Relaxed surfaces of Ni4MoCu2Pb (I-4m2)

Miller indices refer to the conventional cell with roughly a = 3.6 Å, c = 35.3 Å. A slab's termination, or an adsorbate's site, needn't be the most stable one. Unless it was free, the lattice is the bulk crystal's, which may come from another functional.

A (001) slab (4 Cu, 2 Mo, 8 Ni and 2 Pb atoms), relaxed in r2SCAN:
16
Lattice="3.5447 0 0 0 3.5447 0 0 0 29.8349" pbc="T T F"
Pb 0 0 7.312
Cu 1.772 0 9.482
Cu 0 1.772 9.54
Ni 0 0 11.293
Ni 1.772 1.772 11.322
Mo 1.772 0 13.074
Ni 0 1.772 13.062
Ni 0 0 14.917
Ni 1.772 1.772 14.917
Ni 1.772 0 16.773
Mo 0 1.772 16.761
Ni 0 0 18.542
Ni 1.772 1.772 18.513
Cu 1.772 0 20.295
Cu 0 1.772 20.353
Pb 0 0 22.523

A (118) slab (20 Cu, 10 Mo, 40 Ni and 10 Pb atoms), relaxed in r2SCAN:
80
Lattice="5.0129 0 0 2.5065 20.4534 0 0 0 24.6071" pbc="T T F"
Pb 2.362 7.776 7.366
Cu 3.699 5.296 7.528
Cu 1.24 5.264 7.564
Ni 2.508 3.209 7.865
Ni 4.983 3.225 7.873
Mo 1.266 1.144 8.025
Ni 3.767 1.138 7.962
Ni 6.286 17.263 8.119
Ni 2.503 19.431 8.091
Ni 5.038 19.427 8.095
Pb 5.036 10.455 8.217
Ni 2.505 15.121 8.241
Ni 5.046 15.131 8.228
Mo 3.777 17.258 8.231
Cu 3.777 12.985 8.433
Cu 6.282 12.975 8.357
Pb 4.92 6.785 9.459
Cu 3.765 4.143 9.805
Cu 1.238 4.17 9.794
Ni 2.51 1.992 9.991
Ni 5.021 1.977 9.972
Mo 6.277 20.324 10.046
Ni 3.772 20.321 10.127
Ni 3.779 15.888 10.247
Mo 6.285 15.917 10.174
Ni 2.529 18.1 10.21
Ni 5.027 18.098 10.21
Pb 2.457 9.052 10.366
Ni 2.518 13.743 10.383
Ni 5.039 13.746 10.392
Cu 3.78 11.524 10.486
Cu 6.282 11.586 10.483
Pb 2.467 5.451 11.927
Cu 1.255 2.847 11.966
Cu 3.761 2.894 11.989
Ni 2.531 0.67 12.112
Ni 5.019 0.679 12.114
Mo 3.777 18.985 12.241
Ni 6.286 18.99 12.247
Ni 2.513 16.768 12.304
Ni 5.043 16.768 12.304
Ni 6.286 14.545 12.36
Mo 3.777 14.55 12.366
Ni 2.512 12.403 12.493
Ni 5.038 12.412 12.496
Cu 1.254 10.188 12.618
Cu 3.762 10.234 12.642
Pb 4.974 7.63 12.68
Cu 3.776 1.495 14.124
Cu 1.274 1.558 14.121
Pb 4.964 4.03 14.241
Ni 2.518 19.792 14.224
Ni 5.039 19.789 14.215
Ni 2.529 15.435 14.397
Ni 5.027 15.437 14.397
Ni 3.779 17.647 14.36
Mo 6.285 17.618 14.433
Ni 3.772 13.214 14.48
Ni 2.515 11.104 14.635
Ni 5.016 11.089 14.616
Mo 6.277 13.211 14.561
Cu 1.259 8.939 14.802
Cu 3.744 8.912 14.813
Pb 2.413 6.297 15.148
Cu 1.27 0.097 16.174
Cu 3.775 0.107 16.25
Pb 2.529 2.627 16.39
Mo 3.777 16.277 16.376
Ni 2.505 18.414 16.366
Ni 5.046 18.404 16.379
Ni 2.503 14.104 16.516
Ni 5.038 14.108 16.513
Ni 6.286 16.272 16.489
Mo 3.772 11.938 16.582
Ni 6.273 11.944 16.645
Ni 2.476 9.856 16.734
Ni 5.014 9.873 16.742
Cu 3.747 7.818 17.043
Cu 1.193 7.786 17.079
Pb 4.868 5.306 17.241

A (101) slab (12 Cu, 6 Mo, 24 Ni and 6 Pb atoms), relaxed in r2SCAN with the first 16 atoms held:
48
Lattice="3.5447 0 0 -1.7723 17.9155 0 0 0 24.6842" pbc="T T F"
Pb 1.772 9.624 10.817
Cu 0 11.869 11.041
Ni 1.772 13.618 11.214
Ni 0 15.364 11.388
Ni 1.772 17.214 11.572
Mo 1.772 1.133 11.754
Ni 0 2.895 11.929
Cu 1.772 4.702 12.109
Pb 0 6.889 12.326
Cu 1.772 11.635 12.798
Ni 0 13.455 12.979
Mo 1.772 15.204 13.153
Ni 0 17.039 13.336
Ni 0 0.974 13.519
Ni 1.772 2.707 13.692
Cu 0 4.468 13.867
Pb 1.772 10.053 7.332
Cu 0 12.214 7.624
Ni 1.772 13.948 7.771
Ni 0 15.795 7.881
Ni 1.772 17.648 8.144
Mo 1.772 1.423 8.219
Ni 0 3.172 8.464
Cu 1.772 4.886 8.556
Pb 0 7.121 8.76
Cu 1.772 12.001 9.302
Ni 0 13.822 9.436
Mo 1.772 15.578 9.518
Ni 0 17.426 9.825
Ni 0 1.321 9.988
Ni 1.772 3.013 10.148
Cu 0 4.804 10.343
Pb 1.772 9.386 14.51
Cu 0 11.57 14.645
Ni 1.772 13.342 14.766
Ni 0 15.036 14.914
Ni 1.772 16.832 15.073
Mo 1.772 0.758 15.379
Ni 0 2.518 15.448
Cu 1.772 4.334 15.638
Pb 0 6.484 15.842
Cu 1.772 11.601 16.456
Ni 0 13.238 16.488
Mo 1.772 14.955 16.706
Ni 0 16.62 16.764
Ni 0 0.526 17.02
Ni 1.772 2.329 17.154
Cu 0 4.011 17.292

A (100) slab (24 Cu, 12 Mo, 48 Ni and 12 Pb atoms), relaxed in r2SCAN:
96
Lattice="3.5447 0 0 0 35.6552 0 0 0 23.4417" pbc="T T F"
Ni 0 1.714 7.105
Ni 1.772 3.537 7.142
Cu 0 30.48 7.122
Mo 0 33.858 7.129
Cu 0 5.235 7.163
Ni 1.772 32.129 7.208
Ni 1.772 35.522 7.203
Pb 1.772 10.399 7.297
Ni 0 16.116 7.434
Cu 0 12.539 7.487
Ni 1.772 14.267 7.488
Ni 1.772 17.97 7.547
Mo 0 19.637 7.476
Cu 0 23.083 7.52
Pb 1.772 25.269 7.537
Ni 1.772 21.384 7.578
Mo 1.772 1.795 8.749
Ni 0 3.564 8.848
Cu 1.772 5.404 8.836
Pb 0 7.605 8.771
Pb 0 28.095 8.901
Cu 1.772 30.308 8.902
Ni 0 32.107 8.927
Ni 1.772 33.799 8.925
Ni 0 35.586 8.909
Mo 1.772 16.036 9.085
Cu 1.772 12.468 9.188
Ni 0 14.286 9.163
Ni 0 17.897 9.25
Ni 1.772 19.69 9.269
Ni 0 21.366 9.276
Cu 1.772 23.152 9.311
Ni 0 1.83 10.619
Ni 1.772 3.563 10.595
Cu 0 5.361 10.619
Cu 0 30.247 10.719
Ni 1.772 32.071 10.697
Mo 0 33.812 10.732
Ni 1.772 35.638 10.667
Pb 1.772 10.25 10.856
Cu 0 12.518 10.959
Ni 1.772 14.263 10.953
Ni 0 15.996 10.967
Ni 1.772 17.839 11.011
Pb 1.772 25.428 11
Mo 0 19.659 11.083
Ni 1.772 21.411 11.066
Cu 0 23.201 11.07
Ni 0 0.012 12.431
Mo 1.772 1.831 12.359
Ni 0 3.583 12.375
Cu 1.772 5.373 12.372
Pb 0 7.6 12.442
Cu 1.772 30.346 12.483
Ni 0 32.091 12.489
Ni 1.772 33.823 12.475
Pb 0 28.078 12.586
Cu 1.772 12.419 12.722
Ni 0 14.244 12.745
Mo 1.772 15.985 12.709
Ni 0 17.811 12.774
Ni 1.772 19.657 12.823
Ni 0 21.39 12.846
Cu 1.772 23.189 12.823
Cu 0 5.325 14.131
Ni 1.772 0.07 14.192
Ni 0 1.863 14.173
Ni 1.772 3.538 14.165
Cu 0 30.295 14.254
Ni 1.772 32.113 14.279
Mo 0 33.863 14.357
Pb 1.772 10.267 14.541
Cu 0 12.48 14.54
Ni 1.772 14.279 14.515
Ni 0 15.972 14.517
Ni 1.772 17.759 14.532
Ni 1.772 21.391 14.594
Cu 0 23.231 14.605
Mo 0 19.623 14.693
Pb 1.772 25.432 14.67
Ni 0 0.142 15.895
Ni 0 3.557 15.864
Cu 1.772 5.255 15.922
Pb 0 7.441 15.904
Mo 1.772 1.81 15.966
Cu 1.772 30.367 15.955
Ni 0 32.095 15.953
Ni 1.772 33.943 16.007
Pb 0 28.227 16.144
Ni 0 14.301 16.234
Ni 0 17.694 16.239
Cu 1.772 12.653 16.319
Mo 1.772 16.03 16.313
Ni 1.772 19.541 16.336
Ni 0 21.365 16.3
Cu 1.772 23.062 16.279

A (112) slab (20 Cu, 10 Mo, 40 Ni and 10 Pb atoms), relaxed in r2SCAN with the first 29 atoms held:
80
Lattice="5.0129 0 0 0 18.0029 0 0 0 26.5053" pbc="T T F"
Pb 0 9.752 11.192
Ni 1.253 1.318 11.272
Mo 3.76 1.302 11.27
Cu 1.253 4.795 11.761
Cu 3.76 4.854 11.769
Ni 0 13.726 11.751
Ni 2.506 13.739 11.753
Ni 0 17.305 12.254
Ni 2.506 17.305 12.254
Cu 1.253 11.812 12.747
Cu 3.76 11.753 12.739
Ni 0 2.881 12.757
Ni 2.506 2.868 12.756
Ni 1.253 15.289 13.236
Mo 3.76 15.305 13.238
Pb 0 6.855 13.316
Pb 2.506 9.403 13.674
Mo 1.253 0.953 13.752
Ni 3.76 0.969 13.754
Cu 3.76 4.446 14.243
Ni 0 13.39 14.235
Ni 2.506 13.377 14.233
Cu 1.253 4.505 14.251
Ni 0 16.956 14.736
Ni 2.506 16.956 14.736
Ni 0 2.519 15.238
Ni 2.506 2.532 15.239
Cu 1.253 11.404 15.221
Cu 3.76 11.463 15.229
Ni 0.015 17.982 7.463
Ni 2.512 17.978 7.46
Cu 3.784 12.621 7.807
Cu 1.27 12.658 7.841
Ni 0.002 3.494 7.903
Ni 2.493 3.482 7.894
Ni 1.262 16.019 8.235
Mo 3.77 16.052 8.35
Pb 4.873 7.557 8.603
Pb 2.525 10.272 8.592
Ni 3.765 1.631 8.741
Mo 1.257 1.647 8.794
Cu 1.23 5.149 9.202
Ni 5.009 14.112 9.25
Cu 3.757 5.127 9.285
Ni 2.52 14.119 9.254
Ni 2.522 17.638 9.832
Ni 5.007 17.638 9.833
Ni 2.512 3.228 10.295
Ni 5.005 3.206 10.293
Cu 1.25 12.111 10.267
Cu 3.759 12.17 10.268
Mo 1.257 15.649 10.707
Pb 2.411 7.17 10.764
Ni 3.767 15.622 10.756
Ni 3.763 14.953 15.716
Mo 1.253 14.957 15.764
Pb 2.463 6.479 15.91
Ni 1.262 0.619 16.229
Pb 4.914 9.066 16.214
Mo 3.764 0.585 16.284
Cu 1.244 4.074 16.729
Cu 3.754 4.127 16.733
Ni 5.005 13.033 16.696
Ni 2.51 13.056 16.699
Ni 0.015 16.604 17.244
Ni 2.503 16.601 17.245
Ni 0.025 2.119 17.741
Cu 1.247 11.124 17.694
Ni 2.493 2.125 17.75
Cu 3.736 11.083 17.78
Mo 3.763 14.618 18.145
Ni 1.256 14.654 18.221
Pb 5 5.987 18.422
Pb 2.357 8.703 18.421
Mo 1.264 0.194 18.59
Ni 3.769 0.225 18.674
Cu 3.781 3.58 19.15
Ni 2.509 12.77 19.058
Ni 4.998 12.783 19.068
Cu 1.282 3.651 19.177

A (215) slab (28 Cu, 14 Mo, 56 Ni and 14 Pb atoms), relaxed in r2SCAN with the first 43 atoms held:
112
Lattice="7.9262 0 0 -3.9631 18.2628 0 0 0 25.4477" pbc="T T F"
Ni 2.378 1.892 10.79
Ni 4.756 5.592 10.779
Ni 3.963 16.455 10.8
Mo 6.341 0.092 11.19
Mo 0.793 3.864 11.163
Cu 3.17 7.479 11.171
Cu 0 14.74 11.181
Pb 1.585 9.854 11.456
Ni 4.756 2.064 11.563
Ni -0.793 5.751 11.556
Ni -1.585 16.639 11.571
Pb 3.963 12.537 11.671
Ni 3.17 4.051 11.933
Cu 5.548 7.709 11.932
Ni 0.793 0.249 11.967
Cu 2.378 14.854 11.968
Ni 7.134 2.236 12.337
Ni 1.585 5.936 12.326
Ni 0.793 16.799 12.348
Mo 3.17 0.436 12.737
Mo 5.548 4.208 12.711
Cu 0 7.823 12.719
Cu -3.17 15.084 12.729
Pb -1.585 10.198 13.003
Ni 1.585 2.408 13.111
Ni 3.963 6.095 13.103
Ni 3.17 16.983 13.118
Pb 0.793 12.881 13.218
Ni 5.548 0.593 13.514
Ni 0 4.395 13.481
Cu 2.378 8.053 13.48
Cu -0.793 15.198 13.515
Ni 3.963 2.58 13.884
Ni 6.341 6.28 13.874
Ni -2.378 17.143 13.895
Mo 0 0.78 14.285
Mo 2.378 4.552 14.258
Cu 4.756 8.167 14.266
Cu 1.585 15.428 14.276
Pb 3.17 10.542 14.55
Ni 6.341 2.752 14.658
Ni 0.793 6.439 14.65
Ni 0 17.327 14.666
Cu -0.782 6.452 7.381
Ni -1.59 17.564 7.413
Ni 0.86 1.264 7.823
Ni 3.259 4.803 7.797
Ni 2.342 15.922 7.847
Cu 1.563 6.605 8.123
Cu -1.554 14.308 8.103
Mo 7.075 3.082 8.195
Mo 0.751 17.703 8.2
Pb 0.08 8.965 8.313
Ni 3.188 1.416 8.459
Ni 5.572 5.005 8.472
Ni -3.231 16.049 8.48
Ni 1.56 3.338 8.776
Cu 3.965 6.891 8.797
Pb 2.315 11.901 8.823
Cu 0.834 14.272 8.821
Ni 3.173 17.923 8.809
Ni 5.541 1.549 9.225
Ni -0.024 5.161 9.235
Ni -0.745 16.147 9.255
Mo 3.95 3.478 9.558
Cu 6.332 7.105 9.623
Cu 3.165 14.405 9.624
Mo -2.387 18.027 9.582
Pb 4.765 9.417 9.782
Pb -0.849 12.273 9.903
Ni 2.369 5.379 10.018
Ni -0.027 1.732 10.057
Ni 1.59 16.315 10.06
Ni 6.326 3.685 10.397
Cu 0.794 7.339 10.406
Cu -2.406 14.555 10.368
Ni -0.01 18.194 10.424
Pb -2.357 13.235 14.818
Ni 4.761 4.723 15.026
Cu -0.747 8.365 15.009
Ni 2.38 0.959 15.055
Cu 3.952 15.55 15.057
Ni 0.811 2.92 15.39
Ni 3.174 6.619 15.385
Ni 2.38 17.515 15.418
Cu 1.583 8.491 15.833
Cu -1.599 15.802 15.803
Mo 4.757 1.165 15.893
Mo -0.797 4.895 15.867
Ni 3.168 3.104 16.221
Ni 5.516 6.788 16.232
Pb 0.168 10.815 16.224
Ni -3.16 17.74 16.227
Pb 2.254 13.694 16.41
Ni 1.567 5.003 16.623
Cu 3.942 8.667 16.632
Ni 7.147 1.31 16.66
Cu 0.741 15.969 16.689
Ni 0.011 6.912 16.945
Ni 5.519 3.235 16.983
Ni -0.833 17.902 16.974
Mo 1.623 1.562 17.25
Mo 3.996 5.229 17.245
Cu -1.589 8.826 17.187
Cu 3.175 16.265 17.311
Pb 4.985 11.202 17.357
Ni -0.074 3.383 17.613
Ni 2.414 6.994 17.602
Ni 1.491 18.08 17.627
Pb -1.012 14.035 17.814
Ni 6.346 5.332 18.038
Cu -2.409 16.4 18.048

A (219) slab (28 Cu, 14 Mo, 56 Ni and 14 Pb atoms), relaxed in r2SCAN with the first 42 atoms held:
112
Lattice="7.9262 0 0 -2.3779 19.2018 0 0 0 24.7936" pbc="T T F"
Cu 2.378 6.808 10.469
Cu 3.963 14.455 10.824
Pb 5.548 12.12 10.905
Ni 2.378 16.435 10.885
Ni 1.585 1.178 11.015
Mo 0.793 18.373 10.964
Ni 0 3.199 11.06
Ni 6.341 5.122 11.144
Pb 3.17 9.437 11.124
Cu 4.756 7.048 11.227
Cu -1.585 14.804 11.538
Ni 4.756 16.742 11.617
Ni 3.17 18.653 11.705
Ni 3.963 1.472 11.75
Mo 2.378 3.478 11.801
Ni 0.793 5.405 11.884
Cu -0.793 7.397 11.941
Cu 0.793 15.044 12.296
Pb 2.378 12.709 12.376
Ni -0.793 17.024 12.357
Mo 5.548 18.962 12.435
Ni 6.341 1.767 12.486
Ni 4.756 3.788 12.531
Ni 3.17 5.711 12.615
Pb 0 10.026 12.596
Cu 1.585 7.637 12.699
Cu 3.17 15.393 13.01
Ni 1.585 17.331 13.088
Ni 2.378 0.04 13.177
Ni 0.793 2.061 13.222
Mo 7.134 4.067 13.273
Ni 5.548 5.994 13.356
Cu 3.963 7.986 13.413
Pb -0.793 13.298 13.848
Cu 5.548 15.633 13.768
Ni 3.963 17.613 13.829
Mo 4.756 0.349 13.907
Ni 3.17 2.356 13.958
Ni 1.585 4.377 14.003
Ni 0 6.3 14.087
Pb 4.756 10.615 14.068
Cu 6.341 8.226 14.17
Ni 4.752 16.976 7.37
Mo 3.922 1.586 7.546
Ni 3.251 18.959 7.455
Ni 2.421 3.559 7.564
Cu 0.842 5.389 7.582
Ni 0.029 0.013 8.095
Ni 6.352 1.949 8.11
Cu 2.379 13.376 8.072
Ni 0.816 15.361 8.1
Mo -0.833 17.205 8.123
Ni 4.77 3.819 8.213
Pb 1.621 8.053 8.162
Pb 3.87 11.075 8.241
Cu 3.2 5.763 8.323
Cu 4.733 13.699 8.632
Ni 3.148 15.601 8.687
Ni 1.592 17.532 8.691
Ni 2.364 0.27 8.799
Mo 0.785 2.271 8.777
Ni 7.132 4.152 8.895
Cu 5.557 6.074 8.964
Cu -0.782 13.941 9.276
Pb 0.731 11.6 9.437
Ni 5.573 15.83 9.4
Mo 3.966 17.775 9.439
Pb 6.368 8.734 9.545
Ni 4.734 0.577 9.592
Ni 3.164 2.554 9.628
Ni 1.575 4.501 9.709
Cu -0.019 6.404 9.731
Cu 1.542 14.227 10.145
Ni -0.011 16.179 10.178
Ni -1.595 18.074 10.233
Ni 7.136 0.883 10.31
Mo 5.577 2.862 10.284
Ni 3.972 4.805 10.422
Cu -0.008 15.994 14.482
Ni -1.576 17.939 14.543
Ni 7.127 0.654 14.629
Ni 5.569 2.644 14.652
Mo 3.966 4.662 14.808
Ni 2.404 6.577 14.817
Cu 0.847 8.565 14.809
Cu 2.387 16.247 15.239
Ni 0.801 18.257 15.26
Mo 1.573 1.009 15.442
Pb 3.901 13.966 15.412
Ni -0.013 2.962 15.451
Ni 6.336 4.946 15.526
Ni 4.792 6.874 15.55
Pb 1.742 11.166 15.623
Cu 3.196 8.749 15.665
Cu 4.734 16.662 15.939
Mo 0.85 5.252 16.148
Ni 3.182 18.585 16.059
Ni 3.977 1.263 16.163
Ni 2.35 3.231 16.166
Ni -0.804 7.135 16.222
Cu 5.543 9.098 16.322
Mo 6.381 1.603 16.702
Cu -0.846 16.936 16.686
Ni 5.524 18.873 16.736
Ni 4.695 3.478 16.762
Cu -0.042 9.356 16.843
Pb -1.344 11.743 16.757
Pb 0.63 14.575 16.76
Ni 3.176 5.487 16.894
Ni 1.514 7.421 16.873
Cu 1.542 17.252 17.269
Ni -0.099 19.138 17.365

A (114) slab (20 Cu, 10 Mo, 40 Ni and 10 Pb atoms), relaxed in r2SCAN:
80
Lattice="5.0129 0 0 2.5065 18.519 0 0 0 26.1882" pbc="T T F"
Ni 2.517 12.603 7.342
Ni 5.032 12.609 7.345
Ni 3.754 18.075 7.731
Mo 6.265 18.041 7.819
Cu 3.768 10.545 7.932
Cu 6.277 10.568 7.855
Pb 2.369 5.267 8.129
Pb 5.067 8.079 8.312
Ni 2.507 15.996 8.32
Ni 5.016 15.995 8.321
Cu 1.241 2.795 8.696
Cu 3.704 2.853 8.677
Ni 3.768 13.931 8.904
Mo 6.276 13.886 8.937
Ni 2.509 0.856 9.402
Ni 4.989 0.868 9.403
Ni 2.52 11.798 9.623
Ni 5.025 11.799 9.631
Mo 3.761 17.329 10.015
Ni 6.269 17.328 10.089
Cu 6.284 9.714 10.249
Pb 4.95 4.655 10.33
Cu 3.779 9.651 10.26
Pb 2.487 7.21 10.739
Ni 2.52 15.219 10.732
Ni 5.018 15.219 10.731
Cu 3.76 2.148 11.137
Cu 1.235 2.208 11.148
Mo 3.772 13.107 11.29
Ni 6.281 13.086 11.315
Ni 2.502 0.11 11.812
Ni 5.021 0.087 11.808
Ni 2.52 11.023 11.978
Ni 5.025 11.032 11.979
Ni 3.77 16.587 12.481
Mo 6.277 16.576 12.497
Cu 1.262 8.914 12.645
Cu 3.768 8.957 12.663
Pb 2.526 3.959 12.932
Ni 2.522 14.448 13.094
Ni 5.023 14.448 13.094
Pb 5.032 6.419 13.257
Cu 1.262 1.42 13.525
Cu 3.768 1.464 13.543
Ni 3.77 12.309 13.707
Mo 6.277 12.32 13.691
Ni 2.52 17.873 14.21
Ni 5.025 17.864 14.209
Ni 2.515 10.291 14.38
Ni 5.008 10.267 14.376
Mo 3.772 15.789 14.898
Ni 6.281 15.81 14.873
Cu 3.742 8.17 15.04
Cu 1.254 8.229 15.051
Pb 4.993 3.167 15.449
Ni 2.52 13.677 15.457
Ni 5.018 13.678 15.457
Cu 1.272 0.726 15.928
Cu 3.777 0.663 15.939
Pb 2.444 5.722 15.858
Ni 6.269 11.568 16.099
Mo 3.761 11.567 16.173
Ni 2.52 17.099 16.565
Ni 5.025 17.097 16.557
Ni 2.482 9.509 16.785
Ni 5.015 9.522 16.787
Ni 3.768 14.965 17.284
Mo 6.276 15.01 17.251
Cu 1.198 7.524 17.511
Cu 3.747 7.582 17.493
Pb 2.56 2.298 17.876
Ni 2.507 12.9 17.868
Ni 5.016 12.901 17.868
Pb 4.876 5.111 18.059
Cu 6.277 18.329 18.334
Cu 3.768 18.351 18.256
Mo 6.265 10.855 18.37
Ni 3.754 10.822 18.457
Ni 2.517 16.293 18.846
Ni 5.032 16.287 18.843

A (116) slab (20 Cu, 10 Mo, 40 Ni and 10 Pb atoms), relaxed in r2SCAN with the first 28 atoms held:
80
Lattice="5.0129 0 0 0 19.3485 0 0 0 25.6952" pbc="T T F"
Ni 0 2.344 10.999
Ni 2.506 2.356 11.004
Cu 3.76 11.91 10.953
Cu 1.253 11.964 10.976
Pb 2.506 9.398 11.254
Mo 3.76 0.238 11.471
Ni 1.253 0.252 11.477
Ni 0 17.4 11.909
Ni 2.506 17.4 11.909
Ni 1.253 15.2 12.341
Mo 3.76 15.215 12.347
Pb 2.506 6.054 12.564
Cu 1.253 3.488 12.842
Ni 0 13.108 12.819
Ni 2.506 13.096 12.814
Cu 3.76 3.542 12.864
Ni 0 1.382 13.313
Ni 2.506 1.37 13.308
Cu 1.253 10.936 13.263
Cu 3.76 10.99 13.286
Pb 0 8.424 13.564
Mo 1.253 18.612 13.78
Ni 3.76 18.627 13.786
Ni 0 16.426 14.218
Ni 2.506 16.426 14.218
Mo 1.253 14.24 14.657
Ni 3.76 14.226 14.65
Pb 0 5.08 14.873
Ni 2.511 19.315 7.449
Ni 0.01 19.315 7.454
Ni 1.261 17.215 7.698
Mo 3.766 17.223 7.843
Pb 2.364 7.911 8.209
Ni 0.025 15.121 8.165
Ni 2.492 15.115 8.176
Cu 1.24 5.366 8.327
Cu 3.707 5.412 8.296
Cu 1.261 13.017 8.644
Ni 2.51 3.304 8.743
Cu 3.767 13.041 8.707
Ni 4.984 3.323 8.756
Pb 0.042 10.513 8.884
Mo 1.259 1.259 9.147
Ni 3.763 1.26 9.107
Ni 0.001 18.376 9.658
Ni 2.516 18.377 9.659
Mo 1.258 16.208 9.953
Ni 3.765 16.177 10.037
Pb 4.938 7.027 10.234
Ni 0.011 14.092 10.528
Ni 2.502 14.09 10.52
Cu 1.246 4.476 10.573
Cu 3.76 4.461 10.578
Ni 5.007 12.15 15.107
Ni 2.508 12.165 15.118
Cu 3.77 2.503 15.173
Cu 1.262 2.566 15.17
Cu 1.25 10.035 15.54
Cu 3.747 10.006 15.541
Ni 2.521 0.379 15.599
Ni 5.008 0.38 15.607
Pb 2.417 7.468 15.9
Ni 1.258 17.633 16.087
Mo 3.764 17.583 16.159
Ni 0.009 15.4 16.541
Ni 2.507 15.399 16.542
Mo 3.764 13.241 16.939
Ni 1.254 13.254 16.965
Pb 2.541 3.963 17.235
Ni 2.475 11.186 17.346
Cu 1.258 1.43 17.417
Ni 5.011 11.204 17.354
Cu 3.763 1.445 17.493
Cu 1.196 9.107 17.83
Cu 3.74 9.15 17.804
Pb 4.858 6.606 17.917
Ni 2.522 18.685 17.946
Ni 5.009 18.692 17.934
Mo 1.259 16.607 18.233
Ni 3.767 16.622 18.349

A (116) slab (20 Cu, 10 Mo, 40 Ni and 10 Pb atoms), relaxed in r2SCAN:
80
Lattice="5.0129 0 0 0 19.3485 0 0 0 26.6268" pbc="T T F"
Ni 0.012 10.61 7.35
Ni 2.521 10.606 7.359
Cu 1.251 8.492 7.63
Cu 3.772 8.52 7.561
Pb 2.532 6.064 7.686
Mo 3.76 15.898 8.631
Ni 1.246 15.958 8.554
Ni 2.507 13.796 8.811
Ni 5.012 13.795 8.809
Mo 3.764 11.627 9.124
Ni 1.259 11.658 9.098
Pb 2.408 2.064 9.427
Ni 2.514 9.443 9.501
Ni 0.003 9.456 9.489
Cu 1.259 7.252 9.826
Cu 3.781 7.296 9.82
Cu 1.251 18.926 9.839
Cu 3.717 18.985 9.843
Pb 0.055 4.702 9.911
Ni 2.508 16.956 10.407
Ni 4.989 16.973 10.417
Mo 1.252 14.849 10.69
Ni 3.761 14.829 10.757
Ni 0.01 12.66 11.091
Ni 2.504 12.66 11.092
Mo 1.259 10.49 11.339
Ni 3.766 10.463 11.351
Pb 4.99 1.227 11.677
Ni 0.009 8.326 11.715
Ni 2.522 8.332 11.722
Cu 3.78 6.126 12.041
Cu 1.26 6.176 12.084
Pb 2.485 3.601 12.281
Cu 3.753 18.013 12.295
Cu 1.237 18.075 12.291
Ni 0.006 15.861 12.657
Ni 2.499 15.88 12.662
Mo 3.763 13.748 13.028
Ni 1.255 13.768 13.025
Ni 0.005 11.556 13.313
Ni 2.507 11.556 13.313
Ni 1.255 9.344 13.602
Mo 3.763 9.363 13.599
Ni 2.499 7.232 13.965
Ni 0.006 7.25 13.97
Pb 2.485 0.162 14.346
Cu 1.237 5.037 14.336
Cu 3.753 5.098 14.332
Cu 1.26 16.936 14.542
Cu 3.78 16.985 14.585
Ni 0.009 14.786 14.911
Ni 2.522 14.78 14.904
Pb 4.99 2.536 14.95
Mo 1.259 12.622 15.287
Ni 3.766 12.648 15.275
Ni 0.01 10.451 15.536
Ni 2.504 10.451 15.534
Mo 1.252 8.263 15.937
Ni 3.761 8.283 15.87
Ni 4.989 6.138 16.209
Ni 2.508 6.155 16.219
Pb 0.055 18.41 16.716
Cu 3.717 4.126 16.784
Cu 1.251 4.185 16.788
Cu 3.781 15.815 16.807
Cu 1.259 15.86 16.801
Ni 0.003 13.656 17.138
Ni 2.514 13.669 17.126
Pb 2.408 1.699 17.2
Ni 1.259 11.454 17.529
Mo 3.764 11.485 17.503
Ni 2.507 9.315 17.816
Ni 5.012 9.317 17.818
Mo 3.76 7.214 17.996
Ni 1.246 7.154 18.073
Pb 2.532 17.048 18.941
Cu 1.251 14.619 18.997
Cu 3.772 14.592 19.066
Ni 0.012 12.502 19.277
Ni 2.521 12.506 19.267

A (103) slab (16 Cu, 8 Mo, 32 Ni and 8 Pb atoms), relaxed in r2SCAN with the first 35 atoms held:
64
Lattice="3.5447 0 0 -1.7723 18.6036 0 0 0 30.184" pbc="T T F"
Pb 0 4.27 11.65
Ni 1.772 16.84 11.7
Ni 1.772 11.088 11.834
Ni 0 18.509 12.198
Ni 0 12.769 12.335
Cu 0 1.601 12.704
Ni 1.772 14.551 12.867
Cu 1.772 8.841 13.013
Mo 0 16.318 13.394
Ni 0 10.594 13.536
Ni 1.772 18.014 13.9
Mo 1.772 12.278 14.038
Pb 1.772 6.229 14.084
Cu 1.772 1.151 14.419
Ni 0 14.045 14.565
Cu 0 8.391 14.729
Pb 0 3.257 15.047
Ni 1.772 15.827 15.097
Ni 1.772 10.075 15.231
Ni 0 17.496 15.594
Ni 0 11.756 15.732
Cu 0 0.588 16.1
Ni 1.772 13.538 16.264
Cu 1.772 7.828 16.41
Mo 0 15.305 16.791
Ni 0 9.581 16.933
Ni 1.772 17.001 17.297
Mo 1.772 11.265 17.435
Pb 1.772 5.216 17.48
Cu 1.772 0.138 17.816
Ni 0 13.032 17.962
Cu 0 7.378 18.125
Pb 0 2.244 18.444
Ni 1.772 14.813 18.494
Ni 1.772 9.062 18.628
Pb 1.772 8.582 7.268
Cu 0 10.545 7.992
Ni 1.772 12.149 8.493
Ni 0 13.898 8.981
Cu 1.772 9.954 9.635
Ni 1.772 15.651 9.589
Mo 0 17.294 10
Ni 0 11.66 10.13
Mo 1.772 13.358 10.548
Ni 0 0.366 10.564
Pb 1.772 7.324 10.556
Cu 1.772 2.07 11.015
Ni 0 15.101 11.202
Cu 0 9.416 11.338
Ni 0 16.447 18.982
Ni 0 10.726 19.122
Cu 1.772 18.134 19.474
Ni 1.772 12.471 19.629
Cu 1.772 7.01 19.888
Ni 0 8.631 20.283
Mo 0 14.205 20.271
Ni 1.772 15.926 20.68
Mo 1.772 10.289 20.839
Ni 0 11.924 21.241
Cu 0 17.637 21.209
Pb 0 1.052 21.801
Ni 1.772 13.681 21.846
Ni 0 15.404 22.32
Cu 1.772 17.013 22.795
